Relaxed surfaces of Y6In2O (Fm-3m)

Miller indices refer to the conventional cell with roughly a = 9.7 Å. A slab's termination, or an adsorbate's site, needn't be the most stable one. Unless it was free, the lattice is the bulk crystal's, which may come from another functional.

A (111) slab (8 In, 4 O and 24 Y atoms), relaxed in RPBE:
36
Lattice="6.9374 0 0 0 12.0158 0 0 0 26.6287" pbc="T T F"
O 0 11.986 8.127
Y 1.719 0.997 8.921
Y 5.219 0.997 8.921
Y 3.469 4.063 8.909
Y 1.762 6.995 8.945
Y 5.175 6.995 8.945
Y 0 9.996 8.966
In 0 4.011 9.178
In 3.469 10.015 9.241
Y 0 5.988 11.847
In 3.469 6.018 11.841
Y 1.714 3.026 11.851
Y 5.223 3.026 11.851
Y 1.764 9.016 11.919
Y 5.174 9.016 11.919
In 0 11.998 11.919
Y 3.469 11.977 11.915
O 0 4.012 13.284
O 3.469 10.007 13.344
Y 0 2.042 14.714
In 3.469 2.021 14.709
Y 1.705 5.002 14.71
Y 5.232 5.002 14.71
In 0 8 14.788
Y 3.469 8.031 14.782
Y 1.754 10.992 14.778
Y 5.183 10.992 14.778
In 0 4.004 17.388
In 3.469 10.008 17.45
Y 1.75 1.006 17.707
Y 5.187 1.006 17.707
Y 3.469 4.023 17.662
Y 1.707 7.024 17.683
Y 5.231 7.024 17.683
Y 0 9.955 17.72
O 3.469 2.032 18.502

A (111) slab with N added as an adsorbate (8 In, 1 N, 4 O and 24 Y atoms), relaxed in RPBE with the first 27 atoms held:
37
Lattice="6.9374 0 0 0 12.0158 0 0 0 26.6287" pbc="T T F"
O 0 11.986 6.877
Y 1.719 0.997 7.671
Y 5.219 0.997 7.671
Y 3.469 4.063 7.659
Y 1.762 6.995 7.695
Y 5.175 6.995 7.695
Y 0 9.996 7.716
In 0 4.011 7.928
In 3.469 10.015 7.991
Y 1.714 3.026 10.601
Y 5.223 3.026 10.601
Y 0 5.988 10.597
In 3.469 6.018 10.591
Y 1.764 9.016 10.669
Y 5.174 9.016 10.669
In 0 11.998 10.669
Y 3.469 11.977 10.665
O 0 4.012 12.034
O 3.469 10.007 12.094
Y 0 2.042 13.464
In 3.469 2.021 13.459
Y 1.705 5.002 13.46
Y 5.232 5.002 13.46
In 0 8 13.538
Y 3.469 8.031 13.532
Y 1.754 10.992 13.528
Y 5.183 10.992 13.528
In 0 3.986 16.137
In 3.469 10.04 16.184
Y 3.469 3.952 16.404
Y 1.761 1.036 16.465
Y 5.176 1.036 16.465
Y 1.703 7.01 16.547
Y 5.235 7.01 16.547
Y 0 9.994 16.602
O 3.469 2.016 17.326
N 0 8 17.299

A (111) slab with N added as an adsorbate (8 In, 1 N, 4 O and 24 Y atoms), relaxed in RPBE with the first 27 atoms held:
37
Lattice="6.9374 0 0 0 12.0158 0 0 0 26.6287" pbc="T T F"
O 0 11.986 6.877
Y 1.719 0.997 7.671
Y 5.219 0.997 7.671
Y 3.469 4.063 7.659
Y 1.762 6.995 7.695
Y 5.175 6.995 7.695
Y 0 9.996 7.716
In 0 4.011 7.928
In 3.469 10.015 7.991
Y 1.714 3.026 10.601
Y 5.223 3.026 10.601
Y 0 5.988 10.597
In 3.469 6.018 10.591
Y 1.764 9.016 10.669
Y 5.174 9.016 10.669
In 0 11.998 10.669
Y 3.469 11.977 10.665
O 0 4.012 12.034
O 3.469 10.007 12.094
Y 0 2.042 13.464
In 3.469 2.021 13.459
Y 1.705 5.002 13.46
Y 5.232 5.002 13.46
In 0 8 13.538
Y 3.469 8.031 13.532
Y 1.754 10.992 13.528
Y 5.183 10.992 13.528
In 0 4.06 16.111
In 3.468 9.959 16.167
Y 3.467 4.002 16.428
Y 1.72 7.027 16.427
Y 5.217 7.026 16.428
Y 1.695 0.996 16.658
Y 5.245 1 16.658
Y 6.936 10.083 16.672
O 3.468 2.113 17.369
N 0 11.999 17.521

A (111) slab with N added as an adsorbate (8 In, 1 N, 4 O and 24 Y atoms), relaxed in RPBE with the first 27 atoms held:
37
Lattice="6.9374 0 0 0 12.0158 0 0 0 26.6287" pbc="T T F"
O 0 11.986 6.877
Y 1.719 0.997 7.671
Y 5.219 0.997 7.671
Y 3.469 4.063 7.659
Y 1.762 6.995 7.695
Y 5.175 6.995 7.695
Y 0 9.996 7.716
In 0 4.011 7.928
In 3.469 10.015 7.991
Y 1.714 3.026 10.601
Y 5.223 3.026 10.601
Y 0 5.988 10.597
In 3.469 6.018 10.591
Y 1.764 9.016 10.669
Y 5.174 9.016 10.669
In 0 11.998 10.669
Y 3.469 11.977 10.665
O 0 4.012 12.034
O 3.469 10.007 12.094
Y 0 2.042 13.464
In 3.469 2.021 13.459
Y 1.705 5.002 13.46
Y 5.232 5.002 13.46
In 0 8 13.538
Y 3.469 8.031 13.532
Y 1.754 10.992 13.528
Y 5.183 10.992 13.528
N 0 12.004 14.845
In 0 4.037 16.135
In 3.47 10.032 16.191
Y 1.718 1.015 16.339
Y 5.218 1.016 16.338
Y 3.469 4.014 16.411
Y 1.702 7.074 16.411
Y 5.237 7.072 16.41
Y 0 10.129 16.392
O 3.466 2.022 17.164

A (111) slab (8 In, 4 O and 24 Y atoms, net moment 10.6 μB), relaxed in r2SCAN:
36
Lattice="6.8595 0 0 0 11.881 0 0 0 26.5015" pbc="T T F"
O 0 11.858 8.167
Y 1.7 0.988 8.945
Y 5.159 0.988 8.945
Y 3.43 4.032 8.92
Y 1.751 6.889 8.99
Y 5.109 6.889 8.99
Y 0 9.89 8.981
In 0 3.967 9.171
In 3.43 9.892 9.241
Y 1.717 2.976 11.824
Y 5.142 2.976 11.824
Y 0 5.945 11.829
In 3.43 5.944 11.828
Y 1.725 8.913 11.879
Y 5.134 8.913 11.879
In 0 11.873 11.883
Y 3.43 11.873 11.878
O 0 3.963 13.219
O 3.43 9.898 13.283
Y 0 1.988 14.623
In 3.43 1.988 14.618
Y 1.704 4.948 14.622
Y 5.155 4.948 14.622
In 0 7.918 14.674
Y 3.43 7.916 14.673
Y 1.712 10.885 14.678
Y 5.147 10.885 14.678
In 0 3.969 17.26
In 3.43 9.894 17.33
Y 3.43 3.972 17.52
Y 1.679 6.973 17.512
Y 5.181 6.973 17.512
Y 1.729 0.993 17.557
Y 5.13 0.993 17.557
Y 0 9.829 17.581
O 3.43 2.004 18.335

A (100) slab (6 In, 3 O and 18 Y atoms, net moment 9.9 μB), relaxed in r2SCAN with the first 9 atoms held:
27
Lattice="6.8595 0 0 0 6.8595 0 0 0 27.4341" pbc="T T F"
Y 0 0 12.517
In 3.43 0 12.509
In 0 3.43 12.509
Y 3.43 3.43 12.5
O 0 0 14.934
Y 1.709 1.709 14.934
Y 5.15 1.709 14.934
Y 1.709 5.15 14.934
Y 5.15 5.15 14.934
Y 0 0 7.428
Y 3.43 3.43 7.639
In 3.43 0 7.869
In 0 3.43 7.869
Y 1.712 1.712 10.027
Y 5.148 1.712 10.027
O 3.43 3.43 9.982
Y 1.712 5.148 10.027
Y 5.148 5.148 10.027
Y 0 0 17.356
In 3.43 0 17.412
In 0 3.43 17.412
Y 3.43 3.43 17.359
Y 1.745 1.745 19.75
Y 5.115 1.745 19.75
O 3.43 3.43 19.847
Y 1.745 5.115 19.75
Y 5.115 5.115 19.75

A (110) slab (6 In, 3 O and 18 Y atoms, net moment 7.8 μB), relaxed in r2SCAN:
27
Lattice="6.8595 0 0 0 9.7008 0 0 0 25.6007" pbc="T T F"
Y 1.692 0 7.66
Y 5.168 0 7.66
Y 3.43 2.617 9.229
Y 3.43 7.084 9.229
In 0 2.299 9.495
In 0 7.402 9.495
O 3.43 4.85 9.637
Y 1.682 4.85 11.037
Y 5.177 4.85 11.037
Y 1.758 0 11.084
Y 5.101 0 11.084
O 0 0 12.8
Y 0 2.352 12.8
In 3.43 2.436 12.8
Y 0 7.349 12.8
In 3.43 7.265 12.8
Y 1.758 0 14.516
Y 5.101 0 14.516
Y 1.682 4.85 14.564
Y 5.177 4.85 14.564
O 3.43 4.85 15.964
In 0 2.299 16.105
In 0 7.402 16.105
Y 3.43 2.617 16.371
Y 3.43 7.084 16.371
Y 1.692 0 17.941
Y 5.168 0 17.941

A (511) slab (12 In, 6 O and 36 Y atoms, net moment 16.8 μB), relaxed in r2SCAN with the first 23 atoms held:
54
Lattice="6.8595 0 0 -3.4298 17.8215 0 0 0 26.0426" pbc="T T F"
In 0 2.64 10.917
Y 3.43 2.638 10.925
Y -1.709 11.557 10.919
Y 1.709 11.557 10.919
O 0 13.201 11.384
Y 0 5.943 11.843
Y -1.709 14.846 11.849
Y 1.709 14.846 11.849
In 3.43 5.941 11.851
Y 1.721 0.336 12.786
Y 5.139 0.336 12.786
In 0 9.241 12.784
Y 3.43 9.239 12.792
O 3.43 1.98 13.251
Y 1.721 3.625 13.716
Y 5.139 3.625 13.716
Y 0 12.543 13.71
In 3.43 12.541 13.717
Y 1.721 6.936 14.653
Y 5.139 6.936 14.653
In 0 15.841 14.651
Y 3.43 15.839 14.659
O 3.43 8.581 15.118
O 0 0.393 7.934
Y 3.43 10.923 7.986
Y 1.732 1.607 8.093
Y 5.128 1.607 8.093
In 0 10.654 8.397
Y 0 13.877 9.05
Y 1.675 4.994 9.08
Y 5.185 4.994 9.08
In 3.43 13.752 9.314
O 0 6.605 9.543
Y 3.43 16.892 9.646
Y 1.69 8.256 9.858
Y 5.17 8.256 9.858
In 0 17.196 10.039
In 0 1.295 15.571
Y 3.43 1.295 15.564
Y -1.742 10.25 15.573
Y 1.742 10.25 15.573
In 3.43 4.598 16.462
Y -1.739 13.539 16.645
Y 1.739 13.539 16.645
Y 0 4.842 16.772
O 3.43 15.19 16.964
In 0 8.014 17.173
Y 3.43 7.906 17.446
Y -1.747 16.818 17.423
Y 1.747 16.818 17.423
In 3.43 11.141 18.107
Y 1.706 2.316 18.276
Y 5.154 2.316 18.276
Y 0 10.842 18.504

A (111) slab (4 In, 2 O and 12 Y atoms, net moment 5.2 μB), relaxed in r2SCAN with the first 9 atoms held:
18
Lattice="6.8595 0 0 -3.4298 5.9405 0 0 0 25.106" pbc="T T F"
In 0 0 11.851
Y -1.709 2.974 11.855
Y 1.709 2.974 11.855
Y 0 5.934 11.855
O 0 3.96 13.251
Y 0 1.987 14.646
Y -1.709 4.947 14.646
Y 1.709 4.947 14.646
In 3.43 1.98 14.651
O 0 0 8.11
Y 1.691 0.976 8.943
Y 5.169 0.976 8.943
Y 3.43 3.988 8.943
In 0 3.96 9.214
In 0 3.96 17.294
Y 1.745 1.007 17.494
Y 5.115 1.007 17.494
Y 3.43 3.926 17.494

A (211) slab (12 In, 6 O and 36 Y atoms, net moment 15 μB), relaxed in r2SCAN:
54
Lattice="6.8595 0 0 0 16.8023 0 0 0 27.1876" pbc="T T F"
Y 1.756 1.292 7.721
Y 5.103 1.292 7.721
Y 0 15.431 8.538
Y 0 7.191 8.783
In 3.43 15.491 8.786
In 3.43 6.783 8.895
O 3.43 11.413 9.04
Y 1.685 4.263 9.536
Y 5.175 4.263 9.536
Y 1.735 12.583 9.538
Y 5.124 12.583 9.538
Y 3.43 9.643 10.233
In 0 1.402 10.624
O 0 5.689 10.558
Y 3.43 1.461 10.702
In 0 9.832 10.706
Y 1.714 15.421 11.599
Y 5.145 15.421 11.599
Y 1.709 6.974 11.691
Y 5.15 6.974 11.691
Y 0 4.175 12.512
O 3.43 0.025 12.634
In 3.43 4.189 12.589
Y 0 12.599 12.626
In 3.43 12.634 12.607
Y 1.745 9.843 13.531
Y 5.114 9.843 13.531
Y 1.684 1.359 13.657
Y 5.175 1.359 13.657
In 0 7.012 14.599
O 0 11.176 14.554
In 0 15.37 14.58
Y 3.43 15.405 14.562
Y 3.43 7.026 14.676
Y 1.72 4.228 15.497
Y 5.139 4.228 15.497
Y 1.715 12.582 15.589
Y 5.144 12.582 15.589
In 3.43 1.369 16.481
Y 0 9.741 16.486
O 3.43 5.512 16.629
In 3.43 9.799 16.563
Y 0 1.559 16.954
Y 1.694 15.421 17.65
Y 5.165 15.421 17.65
Y 1.745 6.938 17.651
Y 5.115 6.938 17.651
O 0 16.591 18.147
In 0 4.419 18.293
Y 3.43 4.011 18.404
In 0 12.512 18.402
Y 3.43 12.573 18.649
Y 1.674 9.909 19.466
Y 5.186 9.909 19.466

A (211) slab (12 In, 6 O and 36 Y atoms, net moment 18.4 μB), relaxed in r2SCAN with the first 18 atoms held:
54
Lattice="6.8595 0 0 0 16.8023 0 0 0 26.2009" pbc="T T F"
Y 0 1.396 11.624
In 3.43 1.4 11.617
O 3.43 5.601 11.617
Y 0 9.806 11.61
In 3.43 9.801 11.617
Y 1.721 6.996 12.604
Y 5.139 6.996 12.604
Y 1.709 15.407 12.61
Y 5.15 15.407 12.61
O 0 0 13.597
In 0 4.201 13.597
Y 3.43 4.205 13.591
In 0 12.602 13.597
Y 3.43 12.597 13.604
Y 1.709 1.396 14.584
Y 5.15 1.396 14.584
Y 1.721 9.806 14.591
Y 5.139 9.806 14.591
Y 0 4.665 7.683
Y 0 12.736 7.801
In 3.43 12.338 7.936
In 3.43 4.13 7.953
O 3.43 0.237 8.077
Y 1.721 1.437 8.479
Y 5.138 1.437 8.479
Y 1.676 9.818 8.638
Y 5.183 9.818 8.638
Y 3.43 15.295 9.299
Y 3.43 6.908 9.584
O 0 11.235 9.582
In 0 7.086 9.741
In 0 15.422 9.726
Y 1.704 4.192 10.631
Y 5.155 4.192 10.631
Y 1.706 12.585 10.677
Y 5.154 12.585 10.677
Y 0 6.993 15.472
Y 0 15.351 15.534
In 3.43 15.416 15.548
In 3.43 7.026 15.597
O 3.43 11.152 15.617
Y 1.648 4.24 16.604
Y 5.212 4.24 16.604
Y 1.723 12.615 16.596
Y 5.136 12.615 16.596
In 0 1.362 17.396
In 0 9.772 17.434
O 0 5.677 17.515
Y 3.43 9.969 17.644
Y 3.43 1.522 17.732
Y 1.647 7.088 18.391
Y 5.213 7.088 18.391
Y 1.757 15.558 18.399
Y 5.103 15.558 18.399

A (511) slab (12 In, 6 O and 36 Y atoms, net moment 16.6 μB), relaxed in r2SCAN:
54
Lattice="6.8595 0 0 -3.4298 17.8215 0 0 0 25.5681" pbc="T T F"
Y 0 0.96 7.701
Y -1.789 9.5 7.75
Y 1.789 9.5 7.75
In 3.43 0.801 7.942
O 3.43 11.118 8.176
Y 3.43 4.108 8.408
Y -1.753 12.741 8.62
Y 1.753 12.741 8.62
In 0 3.902 8.869
Y -1.728 16.264 9.326
Y 1.728 16.264 9.326
Y 0 6.991 9.45
In 3.43 7.268 9.63
O 0 0.097 9.873
In 0 10.532 10.437
Y 1.729 1.702 10.481
Y 5.131 1.702 10.481
Y 3.43 10.529 10.555
In 3.43 13.867 11.277
Y 0 13.96 11.331
Y 1.746 4.931 11.452
Y 5.113 4.931 11.452
O 0 6.58 11.821
Y 3.43 17.135 12.161
In 0 17.163 12.238
Y 1.672 8.207 12.318
Y 5.187 8.207 12.318
In 0 2.639 13.331
Y -1.672 11.594 13.25
Y 1.672 11.594 13.25
Y 3.43 2.667 13.407
O 0 13.221 13.747
Y -1.746 14.87 14.116
Y 1.746 14.87 14.116
Y 0 5.841 14.237
In 3.43 5.934 14.291
Y 3.43 9.273 15.013
Y 1.701 0.279 15.087
Y 5.158 0.279 15.087
In 0 9.27 15.131
O 3.43 1.883 15.695
In 3.43 12.533 15.938
Y 0 12.811 16.118
Y 1.728 3.537 16.242
Y 5.132 3.537 16.242
In 0 15.9 16.699
Y 1.753 7.06 16.948
Y 5.107 7.06 16.948
Y 3.43 15.693 17.16
O 3.43 8.684 17.392
In 0 1.179 17.626
Y -1.789 10.301 17.818
Y 1.789 10.301 17.818
Y 3.43 1.02 17.867

A (311) slab (8 In, 4 O and 24 Y atoms, net moment 14 μB), relaxed in r2SCAN:
36
Lattice="6.8595 0 0 -3.4298 11.3752 0 0 0 25.5518" pbc="T T F"
Y 0 3.554 7.629
Y -1.638 8.775 7.739
Y 1.638 8.775 7.739
In 3.43 3.035 7.951
O 0 10.25 8.521
Y 1.732 0.529 8.994
Y 5.128 0.529 8.994
Y 3.43 6.029 8.978
In 0 6.317 9.218
In 3.43 9.304 10.546
Y 1.708 3.591 10.61
Y 5.151 3.591 10.61
Y 0 9.381 10.704
O 3.43 5.189 11.246
Y 0 0.949 12.025
Y -1.754 6.737 11.962
Y 1.754 6.737 11.962
In 3.43 1.025 12.054
In 0 4.145 13.498
Y 3.43 4.221 13.526
Y -1.754 9.809 13.59
Y 1.754 9.809 13.59
O 3.43 11.357 14.306
Y 0 7.165 14.848
Y 1.721 1.58 14.942
Y 5.138 1.58 14.942
In 3.43 7.242 15.006
In 0 10.229 16.334
Y 1.698 4.641 16.558
Y 5.161 4.641 16.558
Y 3.43 10.517 16.573
O 0 6.296 17.031
In 0 2.136 17.601
Y -1.638 7.771 17.813
Y 1.638 7.771 17.813
Y 3.43 1.616 17.922

A (310) slab (14 In, 7 O and 42 Y atoms, net moment 20.1 μB), relaxed in r2SCAN:
63
Lattice="9.7008 0 0 0 15.3383 0 0 0 26.0522" pbc="T T F"
Y 0 2.875 7.624
Y 4.85 10.079 7.729
Y 2.244 12.231 8.419
Y 7.457 12.231 8.419
O 0 12.516 8.619
In 2.335 4.643 8.712
In 7.366 4.643 8.712
Y 4.85 6.86 8.943
Y 0 6.944 9.16
Y 4.85 14.528 9.192
Y 0 14.685 9.218
Y 2.489 1.561 9.869
Y 7.212 1.561 9.869
O 4.85 1.481 10.042
In 2.484 9.229 10
In 7.217 9.229 10
Y 4.85 3.81 10.493
Y 0 11.329 10.62
Y 4.85 11.51 10.736
Y 0 3.881 10.819
O 0 6.229 11.424
Y 2.427 6.205 11.459
Y 7.273 6.205 11.459
In 2.448 13.821 11.469
In 7.253 13.821 11.469
Y 4.85 8.424 12.228
Y 0 0.782 12.261
Y 4.85 0.805 12.274
Y 0 8.41 12.352
In 2.465 3.068 13.026
In 7.236 3.068 13.026
Y 2.452 10.737 13.026
O 4.85 10.737 13.026
Y 7.248 10.737 13.026
Y 0 13.063 13.701
Y 4.85 5.33 13.778
Y 0 5.354 13.791
Y 4.85 13.05 13.824
In 2.448 7.653 14.583
In 7.253 7.653 14.583
O 0 15.245 14.628
Y 2.427 15.269 14.593
Y 7.273 15.269 14.593
Y 0 2.254 15.233
Y 4.85 9.964 15.316
Y 0 10.144 15.432
Y 4.85 2.326 15.559
O 4.85 4.654 16.01
In 2.484 12.244 16.052
In 7.217 12.244 16.052
Y 2.489 4.574 16.184
Y 7.212 4.574 16.184
Y 0 6.789 16.834
Y 4.85 6.946 16.86
Y 0 14.529 16.893
Y 4.85 14.614 17.109
In 2.335 1.492 17.34
In 7.366 1.492 17.34
O 0 8.957 17.433
Y 2.244 9.243 17.634
Y 7.457 9.243 17.634
Y 4.85 11.395 18.323
Y 0 3.26 18.428

A (331) slab (10 In, 5 O and 30 Y atoms, net moment 16.5 μB), relaxed in r2SCAN:
45
Lattice="6.8595 0 0 3.4298 14.95 0 0 0 25.326" pbc="T T F"
Y 3.43 7.678 7.623
Y 1.67 0.185 7.753
Y 5.189 0.185 7.753
In 6.86 8.03 7.912
O 3.43 5.621 8.401
Y 3.43 3.291 8.532
Y 5.182 10.688 8.746
Y 8.537 10.688 8.746
In 6.86 2.997 8.859
Y 1.659 5.871 9.798
Y 5.201 5.871 9.798
In 3.43 13.337 9.948
Y 6.86 13.395 10.096
O 6.86 11.038 10.402
In 3.43 8.705 10.911
Y 1.732 1.259 10.967
Y 5.127 1.259 10.967
Y 6.86 8.704 11.018
In 3.43 3.941 12.041
Y 6.86 3.901 12.155
Y 5.164 11.383 12.156
Y 8.555 11.383 12.156
O 6.86 1.574 12.663
Y 1.734 6.715 13.17
Y 5.125 6.715 13.17
Y 3.43 14.196 13.171
In 6.86 14.157 13.285
Y 3.43 9.393 14.308
Y 1.732 1.889 14.359
Y 5.127 1.889 14.359
In 6.86 9.392 14.415
O 3.43 7.06 14.924
Y 3.43 4.702 15.23
In 6.86 4.761 15.378
Y 5.088 12.227 15.528
Y 8.631 12.227 15.528
In 6.86 0.15 16.467
Y 1.753 7.409 16.58
Y 5.107 7.409 16.58
Y 6.86 14.806 16.794
O 6.86 12.476 16.925
In 3.43 10.067 17.414
Y 1.67 2.963 17.573
Y 5.189 2.963 17.573
Y 6.86 10.419 17.703
